Relaxed point defects in BeSiAs2 (Pmc21)

Each is one defect in a periodic cell, named by the atoms that it adds and removes. Nearby atoms may have rearranged, and its site needn't be the most stable one. Unless it was free, the lattice is the bulk crystal's, which may come from another functional.

One interstitial H atom (As24Be12HSi12, charge +1), loosely relaxed in r2SCAN+rVV10:
49
Lattice="3.7376 -6.4848 6.1939 3.7376 -6.4848 -6.1939 7.4752 6.4848 0" pbc="T T T"
As 3.72 -4.528 -3.973
As 7.468 -4.29 -3.93
As 5.616 -7.734 -3.817
As 9.335 -1.265 -3.824
As 5.653 -1.171 -3.833
Si 5.675 -5.537 -3.057
Si 9.347 -5.457 -3.082
Be 7.469 -2.207 -3.075
Be 11.216 -2.189 -3.081
Si 9.246 0.933 -3.057
Be 3.745 -1.821 -3.026
H 3.702 -3.423 -2.925
As 7.486 -8.71 -0.83
As 7.493 -2.257 -0.822
As 11.23 -2.256 -0.825
As 3.752 -2.213 -0.806
As 7.492 4.225 -0.827
As 5.606 -5.32 -0.712
As 9.344 -5.316 -0.72
As 13.075 -5.334 -0.714
As 9.336 1.149 -0.711
As 5.604 1.172 -0.715
Be 7.461 -10.794 -0.056
Si 13.093 -7.571 0.004
Si 5.609 -7.549 0.008
Si 9.363 -7.543 -0.005
Be 7.477 -4.355 0.012
Be 11.212 -4.357 0.005
Be 3.728 -4.348 -0.019
Si 1.86 -1.058 0.014
Si 5.643 -1.053 0.019
Si 9.363 -1.083 0.02
Be 3.733 2.132 0.007
Be 7.471 2.13 0.011
As 3.719 -4.269 2.251
As 7.465 -4.265 2.267
As 11.208 -4.267 2.263
As 7.471 2.205 2.267
As 5.572 -7.651 2.373
As 5.615 -1.198 2.382
As 9.353 -1.204 2.385
Si 5.587 -5.42 3.108
Si 9.338 -5.428 3.115
Be 3.757 -2.184 3.096
Be 7.483 -2.164 3.104
Be 11.215 -2.174 3.118
Si 9.336 1.027 3.108
As 7.485 -2.254 5.361
As 5.6 -5.312 5.48

One interstitial H atom (As24Be12HSi12, charge -1), loosely relaxed in r2SCAN+rVV10:
49
Lattice="3.7376 -6.4848 6.1939 3.7376 -6.4848 -6.1939 7.4752 6.4848 0" pbc="T T T"
As 3.748 -4.245 -3.935
As 7.489 -4.235 -3.941
As 5.635 -7.652 -3.83
As 9.382 -1.173 -3.828
As 5.663 -1.202 -3.744
Si 5.625 -5.42 -3.098
Si 9.362 -5.409 -3.095
Be 3.776 -2.147 -3.058
Be 7.535 -2.143 -3.076
Be 11.246 -2.135 -3.074
Si 9.354 1.053 -3.097
As 7.481 -8.816 -0.906
As 11.097 -8.606 -0.772
As 9.367 -5.207 -0.757
As 3.768 -2.234 -0.813
As 7.504 -2.175 -0.828
As 11.275 -2.183 -0.809
As 7.484 4.262 -0.843
As 5.646 -5.291 -0.741
As 13.094 -5.328 -0.717
As 5.601 1.231 -0.708
As 9.361 1.186 -0.729
Be 7.487 -10.864 -0.005
Si 13.038 -7.572 -0.015
Si 5.749 -7.522 0.021
Be 3.764 -4.351 -0.012
Be 7.495 -4.264 -0.021
Be 11.244 -4.302 -0.011
Si 1.884 -1.053 -0.003
Si 5.624 -1.008 0.01
Si 9.393 -1.044 0.014
Be 3.733 2.241 -0.017
Be 7.497 2.166 -0.003
Si 8.956 -7.336 0.164
H 7.632 -6.701 0.702
As 3.754 -4.277 2.241
As 11.214 -4.26 2.258
As 7.49 -4.233 2.26
As 7.503 2.249 2.258
As 5.642 -7.68 2.385
As 5.639 -1.16 2.374
As 9.364 -1.178 2.383
Si 5.632 -5.441 3.096
Si 9.345 -5.438 3.124
Be 3.767 -2.166 3.052
Be 11.237 -2.152 3.094
Si 9.358 1.05 3.111
Be 7.495 -2.139 3.164
As 5.638 -5.31 5.466

One interstitial H atom (As24Be12HSi12, atomic moments summing to 0.4 μB), loosely relaxed in r2SCAN+rVV10:
49
Lattice="3.7376 -6.4848 6.1939 3.7376 -6.4848 -6.1939 7.4752 6.4848 0" pbc="T T T"
As 3.715 -4.665 -4.076
As 7.466 -4.296 -3.924
As 5.628 -7.73 -3.784
As 9.311 -1.257 -3.805
As 5.64 -1.162 -3.818
Si 5.657 -5.522 -3.063
Si 9.345 -5.444 -3.083
H 3.776 -3.331 -3.11
Be 7.451 -2.212 -3.075
Be 11.208 -2.176 -3.079
Si 9.266 0.964 -3.077
Be 3.748 -1.819 -2.972
As 7.486 -8.733 -0.819
As 7.483 -2.255 -0.817
As 11.226 -2.253 -0.824
As 3.745 -2.203 -0.786
As 7.494 4.233 -0.813
As 5.601 -5.322 -0.71
As 9.342 -5.323 -0.716
As 13.06 -5.342 -0.732
As 5.602 1.168 -0.719
As 9.337 1.152 -0.72
Be 7.46 -10.847 -0.079
Si 5.616 -7.555 0.018
Si 9.355 -7.552 0.011
Si 13.097 -7.567 0.023
Be 7.477 -4.356 0.019
Be 11.208 -4.352 0.014
Be 3.726 -4.337 -0.008
Si 5.634 -1.053 0.041
Si 9.356 -1.081 0.02
Be 3.73 2.129 0.013
Be 7.467 2.131 0.011
Si 1.855 -1.051 0.054
As 3.718 -4.271 2.261
As 7.472 -4.26 2.27
As 11.208 -4.256 2.272
As 7.463 2.216 2.267
As 5.585 -7.661 2.377
As 5.624 -1.189 2.401
As 9.356 -1.201 2.386
Si 5.595 -5.434 3.096
Si 9.334 -5.423 3.103
Be 3.765 -2.189 3.109
Be 7.49 -2.164 3.116
Be 11.224 -2.163 3.126
Si 9.331 1.036 3.097
As 7.487 -2.253 5.376
As 5.607 -5.326 5.462
